Relaxed crystal structures

Mo2SiO7 (P4/mbm), relaxed in r2SCAN+rVV10:
{"group": "P4/mbm", "cell": {"a": 8.321, "c": 3.433}, "sites": [["Mo", "4g", 0.2174, 0.7174, 0], ["Si", "2a", 0, 0, 0], ["O", "2b", 0, 0, 0.5], ["O", "4h", 0.1563, 0.6563, 0.5], ["O", "8i", 0.0606, 0.2075, 0]]}

Mo2SiO7 (P21), relaxed in r2SCAN+rVV10:
{"group": "P2_1", "cell": {"a": 9.575, "b": 4.895, "c": 5.578, "beta": 97.76}, "sites": [["Mo", "2a", 0.1281, 0.0379, 0.6845], ["Mo", "2a", 0.13, 0.5, 0.1884], ["Si", "2a", 0.4024, 0.751, 0.9804], ["O", "2a", 0.0527, 0.8121, 0.9269], ["O", "2a", 0.0591, 0.7365, 0.4351], ["O", "2a", 0.1761, 0.3111, 0.8869], ["O", "2a", 0.1867, 0.2378, 0.3923], ["O", "2a", 0.3057, 0.8567, 0.7365], ["O", "2a", 0.2999, 0.7005, 0.1868], ["O", "2a", 0.5165, -0.0218, 0.0831]]}

Mo2SiO7 (C2), relaxed in r2SCAN+rVV10:
{"group": "C2", "cell": {"a": 9.122, "b": 3.789, "c": 6.747, "beta": 101.78}, "sites": [["Mo", "4c", 0.1898, 0.03, 0.1643], ["Si", "2b", 0.5, 0.2497, 0.5], ["O", "2a", 0, 0.0257, 0], ["O", "4c", 0.2854, 0.0241, 0.8928], ["O", "4c", 0.1198, -0.0134, 0.3999], ["O", "4c", 0.3994, 0.0299, 0.3199]]}

Mo2SiO7 (P-1), relaxed in r2SCAN+rVV10:
{"group": "P-1", "cell": {"a": 8.197, "b": 7.69, "c": 8.965, "alpha": 77.67, "beta": 90.22, "gamma": 90}, "sites": [["Mo", "2i", 0.3084, 0.1613, 0.3635], ["Mo", "2i", 0.3073, 0.6571, 0.3602], ["Mo", "2i", 0.8031, 0.1595, 0.3671], ["Mo", "2i", 0.8031, 0.6578, 0.3627], ["Si", "2i", 0.184, 0.2072, 0.0029], ["Si", "2i", 0.1832, 0.7912, -0.0001], ["O", "2i", 0.5143, 0.153, 0.3775], ["O", "2i", 0.5132, 0.6592, 0.3741], ["O", "2i", 0.0102, 0.1595, 0.3556], ["O", "2i", 0.0102, 0.664, 0.3506], ["O", "2i", 0.2527, 0.9002, 0.3997], ["O", "2i", 0.2514, 0.3977, 0.4077], ["O", "2i", 0.7578, 0.898, 0.4078], ["O", "2i", 0.758, 0.3969, 0.4125], ["O", "2i", 0.2802, 0.2445, 0.1499], ["O", "2i", 0.279, 0.6784, 0.1464], ["O", "2i", 0.7328, 0.2249, 0.1594], ["O", "2i", 0.7314, 0.695, 0.1554], ["O", "2i", 0.179, -0.0041, 1.0144], ["O", "2i", 1.0006, 0.283, 0.0021]]}

Mo2SiO7 (C2), relaxed in r2SCAN+rVV10:
{"group": "C2", "cell": {"a": 37.203, "b": 4.88, "c": 5.292, "beta": 89.8}, "sites": [["Mo", "4c", 0.0473, 0.2371, 0.9622], ["Mo", "4c", 0.0474, 0.7442, 0.4608], ["Mo", "4c", 0.1193, 0.245, 0.2983], ["Mo", "4c", 0.1192, 0.744, 0.8003], ["Si", "4c", 0.1917, 0.5349, 0.4761], ["Si", "4c", 0.2529, 0.3622, 0.8205], ["O", "2a", 0, 0.1205, 0], ["O", "2b", 0, 0.8602, 0.5], ["O", "4c", 0.0678, 0.0648, 0.2911], ["O", "4c", 0.0683, 0.9136, 0.7933], ["O", "4c", 0.0379, 0.5395, 0.1818], ["O", "4c", 0.038, 0.4406, 0.6821], ["O", "4c", 0.0998, 0.4182, 0.9687], ["O", "4c", 0.0988, 0.5692, 0.4676], ["O", "4c", 0.1298, 0.9349, 0.0814], ["O", "4c", 0.1276, 0.0572, 0.5835], ["O", "4c", 0.1668, 0.3806, 0.2692], ["O", "4c", 0.1656, 0.624, 0.709], ["O", "4c", 0.2218, 0.3429, 0.607], ["O", "4c", 0.2101, 0.7861, 0.3243], ["O", "4c", 0.2444, 0.1647, 0.0589]]}

Mo2SiO7 (P2), relaxed in r2SCAN+rVV10:
{"group": "P2", "cell": {"a": 37.143, "b": 4.888, "c": 5.232, "beta": 89.63}, "sites": [["Mo", "2e", 0.0474, 0.237, 0.9589], ["Mo", "2e", 0.0474, 0.7498, 0.4588], ["Mo", "2e", 0.1201, 0.2499, 0.292], ["Mo", "2e", 0.1201, 0.7372, 0.792], ["Mo", "2e", 0.2149, 0.7412, 0.712], ["Mo", "2e", 0.2149, 0.2521, 0.211], ["Mo", "2e", 0.2872, 0.7528, 0.0468], ["Mo", "2e", 0.2874, 0.249, 0.5487], ["Si", "2e", 0.3601, 0.0347, 0.2242], ["Si", "2e", 0.422, 0.855, 0.5599], ["Si", "2e", 0.4168, 0.3523, 0.9273], ["Si", "2e", 0.4778, 0.5357, 0.2589], ["O", "1a", 0, 0.1194, 0], ["O", "1b", 0, 0.8677, 0.5], ["O", "2e", 0.0683, 0.0686, 0.2898], ["O", "2e", 0.0684, 0.9184, 0.7898], ["O", "2e", 0.0378, 0.5427, 0.1794], ["O", "2e", 0.0378, 0.4444, 0.6795], ["O", "2e", 0.0992, 0.4186, 0.9608], ["O", "2e", 0.0992, 0.5687, 0.4609], ["O", "2e", 0.1298, 0.9444, 0.0716], ["O", "2e", 0.1297, 0.0431, 0.5715], ["O", "2e", 0.1674, 0.3682, 0.252], ["O", "2e", 0.1676, 0.6221, 0.7515], ["O", "2e", 0.2357, 0.5733, 0.0436], ["O", "2e", 0.2362, 0.4171, 0.5451], ["O", "2e", 0.2054, 0.0455, 0.9308], ["O", "2e", 0.2056, 0.9462, 0.4308], ["O", "2e", 0.2677, 0.9224, 0.7159], ["O", "2e", 0.2668, 0.0776, 0.2155], ["O", "2e", 0.2978, 0.4391, 0.833], ["O", "2e", 0.2957, 0.5644, 0.3351], ["O", "2e", 0.3349, 0.8857, 0.0137], ["O", "2e", 0.3338, 0.1286, 0.458], ["O", "2e", 0.3893, 0.8354, 0.3565], ["O", "2e", 0.3795, 0.2838, 0.0741], ["O", "2e", 0.4155, 0.653, 0.8011], ["O", "2e", 0.4247, 0.1536, 0.6872], ["O", "2e", 0.448, 0.3277, 0.1432], ["O", "2e", 0.4582, 0.7933, 0.3966], ["O", "1d", 0.5, 0.3995, 0.5], ["O", "1c", 0.5, 0.632, 0]]}

Mo2SiO7 (P2), relaxed in r2SCAN+rVV10:
{"group": "P2", "cell": {"a": 36.597, "b": 5.004, "c": 5.29, "beta": 90.68}, "sites": [["Mo", "2e", 0.0491, 0.2704, 0.0182], ["Mo", "2e", 0.0491, 0.761, 0.5182], ["Mo", "2e", 0.148, 0.7616, 0.4116], ["Mo", "2e", 0.148, 0.2702, 0.9115], ["Mo", "2e", 0.2206, 0.7761, 0.755], ["Mo", "2e", 0.2207, 0.255, 0.2564], ["Mo", "2e", 0.285, 0.742, 0.9921], ["Mo", "2e", 0.2846, 0.2744, 0.4895], ["Si", "2e", 0.3584, 0.0328, 0.2188], ["Si", "2e", 0.4204, 0.8256, 0.5536], ["Si", "2e", 0.4171, 0.3219, 0.919], ["Si", "2e", 0.4777, 0.531, 0.2533], ["O", "1a", 0, 0.17, 0], ["O", "1b", 0, 0.8616, 0.5], ["O", "2e", 0.0609, 0.965, 0.7826], ["O", "2e", 0.0609, 0.0665, 0.2826], ["O", "2e", 0.0412, 0.5779, 0.1784], ["O", "2e", 0.0412, 0.4537, 0.6784], ["O", "2e", 0.1028, 0.377, 0.9643], ["O", "2e", 0.1028, 0.6544, 0.4641], ["O", "2e", 0.1403, 0.0714, 0.6303], ["O", "2e", 0.1403, 0.9605, 0.1304], ["O", "2e", 0.1695, 0.4494, 0.2475], ["O", "2e", 0.1693, 0.583, 0.7481], ["O", "2e", 0.201, 0.0898, 0.9304], ["O", "2e", 0.2009, 0.9421, 0.4307], ["O", "2e", 0.2342, 0.4579, 0.5612], ["O", "2e", 0.2348, 0.5741, 0.0581], ["O", "2e", 0.2661, 0.0679, 0.1769], ["O", "2e", 0.2666, 0.9635, 0.6768], ["O", "2e", 0.2972, 0.4604, 0.8021], ["O", "2e", 0.2948, 0.573, 0.3064], ["O", "2e", 0.3321, 0.8994, 1.0045], ["O", "2e", 0.3327, 0.1456, 0.4437], ["O", "2e", 0.3861, 0.8262, 0.3563], ["O", "2e", 0.3798, 0.2672, 0.0715], ["O", "2e", 0.4148, 0.604, 0.7723], ["O", "2e", 0.4246, 0.1045, 0.7015], ["O", "2e", 0.4492, 0.316, 0.1344], ["O", "2e", 0.4561, 0.7784, 0.3808], ["O", "1d", 0.5, 0.4061, 0.5], ["O", "1c", 0.5, 0.63, 0]]}

Mo2SiO7 (P2), relaxed in r2SCAN+rVV10:
{"group": "P2", "cell": {"a": 38.724, "b": 4.829, "c": 5.316, "beta": 90.88}, "sites": [["Mo", "2e", 0.0454, 0.237, 0.9676], ["Mo", "2e", 0.0454, 0.7483, 0.4676], ["Mo", "2e", 0.1151, 0.2485, 0.3088], ["Mo", "2e", 0.1152, 0.7371, 0.8088], ["Mo", "2e", 0.206, 0.7392, 0.7463], ["Mo", "2e", 0.206, 0.2493, 0.2467], ["Mo", "2e", 0.2756, 0.7512, 0.0848], ["Mo", "2e", 0.2764, 0.2429, 0.5876], ["Si", "2e", 0.3432, 0.0633, 0.2746], ["Si", "2e", 0.3898, 0.5589, 0.2795], ["Si", "2e", 0.4327, 0.5644, 0.7746], ["Si", "2e", 0.4783, 0.0628, 0.7499], ["O", "1a", 0, 0.1159, 0], ["O", "1b", 0, 0.8696, 0.5], ["O", "2e", 0.0657, 0.0645, 0.2986], ["O", "2e", 0.0658, 0.9208, 0.7985], ["O", "2e", 0.036, 0.5404, 0.19], ["O", "2e", 0.036, 0.445, 0.6901], ["O", "2e", 0.0949, 0.4208, 0.9775], ["O", "2e", 0.0948, 0.5647, 0.4777], ["O", "2e", 0.1246, 0.9456, 0.0861], ["O", "2e", 0.1246, 0.04, 0.5859], ["O", "2e", 0.1606, 0.3707, 0.2774], ["O", "2e", 0.1607, 0.6164, 0.7772], ["O", "2e", 0.2267, 0.564, 0.0732], ["O", "2e", 0.2269, 0.4227, 0.5739], ["O", "2e", 0.1965, 0.0399, 0.9693], ["O", "2e", 0.1965, 0.9476, 0.4692], ["O", "2e", 0.2556, 0.9251, 0.7604], ["O", "2e", 0.255, 0.0667, 0.2627], ["O", "2e", 0.2869, 0.4485, 0.8597], ["O", "2e", 0.2859, 0.5438, 0.3597], ["O", "2e", 0.3186, 0.9378, 0.0525], ["O", "2e", 0.3193, 0.0704, 0.5249], ["O", "2e", 0.3562, 0.3727, 0.2153], ["O", "2e", 0.3774, 0.8761, 0.3089], ["O", "2e", 0.4071, 0.4685, 0.5464], ["O", "2e", 0.4161, 0.5246, 0.049], ["O", "2e", 0.4429, 0.8858, 0.7379], ["O", "2e", 0.4679, 0.3859, 0.7624], ["O", "1c", 0.5, 0.9785, 0], ["O", "1d", 0.5, 0.0025, 0.5]]}

Mo2SiO7 (P1), relaxed in r2SCAN+rVV10:
{"group": "P1", "cell": {"a": 38.493, "b": 4.855, "c": 5.359, "alpha": 90.07, "beta": 91.84, "gamma": 89.97}, "sites": [["Mo", "1a", 0.043, 0.237, 0.965], ["Mo", "1a", 0.0431, 0.759, 0.465], ["Mo", "1a", 0.1165, 0.2559, 0.3095], ["Mo", "1a", 0.1166, 0.7382, 0.8088], ["Mo", "1a", 0.2081, 0.7515, 0.7565], ["Mo", "1a", 0.2078, 0.2547, 0.2572], ["Mo", "1a", 0.2769, 0.7576, 0.1036], ["Mo", "1a", 0.2782, 0.254, 0.6062], ["Mo", "1a", 0.727, 0.7532, -0.0084], ["Mo", "1a", 0.7263, 0.251, 0.4886], ["Mo", "1a", 0.7958, 0.7386, 0.3339], ["Mo", "1a", 0.7958, 0.2597, 0.8334], ["Mo", "1a", 0.8545, 0.7624, 0.5537], ["Mo", "1a", 0.8545, 0.2347, 0.0539], ["Mo", "1a", 0.9269, 0.7377, 0.8852], ["Mo", "1a", 0.927, 0.2581, 0.3854], ["Si", "1a", 0.345, 0.0693, 0.3008], ["Si", "1a", 0.3919, 0.5654, 0.3077], ["Si", "1a", 0.4348, 0.5717, 0.808], ["Si", "1a", 0.4807, 0.0701, 0.7929], ["Si", "1a", 0.5239, 0.0701, 0.2983], ["Si", "1a", 0.5698, 0.5712, 0.2827], ["Si", "1a", 0.6127, 0.5651, 0.7837], ["Si", "1a", 0.6596, 0.0685, 0.7918], ["O", "1a", 0.0041, 0.0912, 0.985], ["O", "1a", 0.0042, 0.9043, 0.4858], ["O", "1a", 0.0668, 0.0675, 0.2756], ["O", "1a", 0.0671, 0.9299, 0.7751], ["O", "1a", 0.0375, 0.5487, 0.1769], ["O", "1a", 0.0375, 0.4476, 0.6773], ["O", "1a", 0.0987, 0.4343, 0.9767], ["O", "1a", 0.0985, 0.5649, 0.4766], ["O", "1a", 0.1263, 0.9595, 0.07], ["O", "1a", 0.1265, 0.0395, 0.5702], ["O", "1a", 0.162, 0.3784, 0.2803], ["O", "1a", 0.1624, 0.624, 0.78], ["O", "1a", 0.2281, 0.5664, 0.0873], ["O", "1a", 0.2285, 0.4352, 0.5866], ["O", "1a", 0.1983, 0.0452, 0.9797], ["O", "1a", 0.1982, 0.9588, 0.4796], ["O", "1a", 0.2576, 0.9381, 0.776], ["O", "1a", 0.2567, 0.0716, 0.2799], ["O", "1a", 0.2886, 0.4587, 0.8775], ["O", "1a", 0.2875, 0.5499, 0.3776], ["O", "1a", 0.3203, 0.944, 0.078], ["O", "1a", 0.3212, 0.0808, 0.5475], ["O", "1a", 0.3583, 0.3763, 0.2432], ["O", "1a", 0.3792, 0.8799, 0.3393], ["O", "1a", 0.41, 0.4768, 0.5731], ["O", "1a", 0.4175, 0.5341, 0.0766], ["O", "1a", 0.4453, 0.8912, 0.7749], ["O", "1a", 0.4701, 0.3914, 0.805], ["O", "1a", 0.5022, 0.9876, 0.0459], ["O", "1a", 0.5024, 0.0121, 0.5461], ["O", "1a", 0.6465, 0.3773, 0.8449], ["O", "1a", 0.6253, 0.8805, 0.7567], ["O", "1a", 0.5947, 0.4781, 0.5177], ["O", "1a", 0.5872, 0.5303, 0.0146], ["O", "1a", 0.5594, 0.8912, 0.3141], ["O", "1a", 0.5345, 0.3914, 0.2865], ["O", "1a", 0.6843, 0.9483, 0.0174], ["O", "1a", 0.6836, 0.0705, 0.546], ["O", "1a", 0.7156, 0.4568, 0.2171], ["O", "1a", 0.7167, 0.5458, 0.7168], ["O", "1a", 0.748, 0.9346, 0.3136], ["O", "1a", 0.7486, 0.0672, 0.8116], ["O", "1a", 0.7763, 0.4258, 0.5109], ["O", "1a", 0.7764, 0.5717, 0.0119], ["O", "1a", 0.8102, 0.0487, 0.1318], ["O", "1a", 0.8103, 0.949, 0.6321], ["O", "1a", 0.8392, 0.4494, 0.7556], ["O", "1a", 0.8391, 0.5476, 0.2554], ["O", "1a", 0.8717, 0.0659, 0.3733], ["O", "1a", 0.8717, 0.9307, 0.8735], ["O", "1a", 0.9021, 0.4344, 0.0756], ["O", "1a", 0.9021, 0.5618, 0.5756], ["O", "1a", 0.9327, 0.0454, 0.6714], ["O", "1a", 0.9327, 0.9506, 0.1714], ["O", "1a", 0.9656, 0.5872, 0.8652], ["O", "1a", 0.9656, 0.4084, 0.3654]]}

Mo2O5 (P21/c), relaxed in r2SCAN+rVV10:
{"group": "P2_1/c", "cell": {"a": 12.522, "b": 4.784, "c": 5.49, "beta": 99.83}, "sites": [["Mo", "4e", 0.0925, 0.0139, 0.9355], ["Mo", "4e", 0.3181, 0.9903, 0.7141], ["O", "4e", 0.043, 0.7131, 0.6968], ["O", "4e", 0.1484, 0.306, 0.1524], ["O", "4e", 0.239, 0.6953, 0.4779], ["O", "4e", 0.3384, 0.2894, 0.9461], ["O", "4e", 0.4369, 0.8284, 0.7843]]}

Mo2O5 (C2/c), relaxed in r2SCAN+rVV10:
{"group": "C2/c", "cell": {"a": 12.713, "b": 4.785, "c": 5.366, "beta": 101.82}, "sites": [["Mo", "8f", 0.1413, 0.2445, 0.2818], ["O", "8f", 0.2054, 0.0701, 0.6389], ["O", "8f", 0.1117, 0.5467, 0.4928], ["O", "4e", 0, 0.1211, 0.25]]}

Mo2SiO7 (P21/m), relaxed in r2SCAN+rVV10:
{"group": "P2_1/m", "cell": {"a": 7.996, "b": 7.528, "c": 8.223, "beta": 100.49}, "sites": [["Mo", "4f", 0.1599, 0.0012, 0.4767], ["Mo", "4f", 0.4602, 0.5015, 0.1946], ["Si", "4f", 0.1342, 0.5417, 0.8808], ["O", "2a", 0, 0, 0], ["O", "2e", 0.1463, 0.25, 0.455], ["O", "2e", 0.4805, 0.25, 0.1919], ["O", "2e", 0.5541, 0.25, 0.8367], ["O", "2e", 0.8278, 0.25, 0.504], ["O", "2e", 0.8574, 0.25, 0.1399], ["O", "4f", 0.0645, 0.0343, 0.6945], ["O", "4f", 0.275, 0.5012, 0.2864], ["O", "4f", 0.3289, 0.0246, 0.9502], ["O", "4f", 0.3778, 0.0203, 0.6244]]}

Nb2SiO7 (Cmcm), no spin, relaxed in r2SCAN+rVV10:
{"group": "Cmcm", "cell": {"a": 10.439, "b": 12.709, "c": 7.616}, "sites": [["Nb", "16h", 0.175, 0.3603, 0.002], ["Si", "8f", 0, 0.1261, 0.5428], ["O", "4a", 0, 0, 0], ["O", "4c", 0, 0.8644, 0.25], ["O", "8e", 0.267, 0, 0], ["O", "8f", 0, 0.3904, 0.0317], ["O", "8g", 0.161, 0.6566, 0.25], ["O", "8g", 0.2035, 0.3462, 0.25], ["O", "16h", 0.1292, 0.1897, 0.025]]}

Nb2SiO7 (P21), no spin, relaxed in r2SCAN+rVV10:
{"group": "P2_1", "cell": {"a": 9.835, "b": 4.88, "c": 5.548, "beta": 95.93}, "sites": [["Nb", "2a", 0.1408, 0.0322, 0.5941], ["Nb", "2a", 0.1373, 0.5379, 0.0982], ["Si", "2a", 0.4071, 0.8418, 0.9733], ["O", "2a", 0.0537, 0.8536, 0.9089], ["O", "2a", 0.054, 0.7241, 0.4124], ["O", "2a", 0.1794, 0.3381, 0.8422], ["O", "2a", 0.1879, 0.2454, 0.3464], ["O", "2a", 0.3119, 0.885, 0.7168], ["O", "2a", 0.3088, 0.7242, 0.1671], ["O", "2a", 0.473, 0.1281, 0.0695]]}
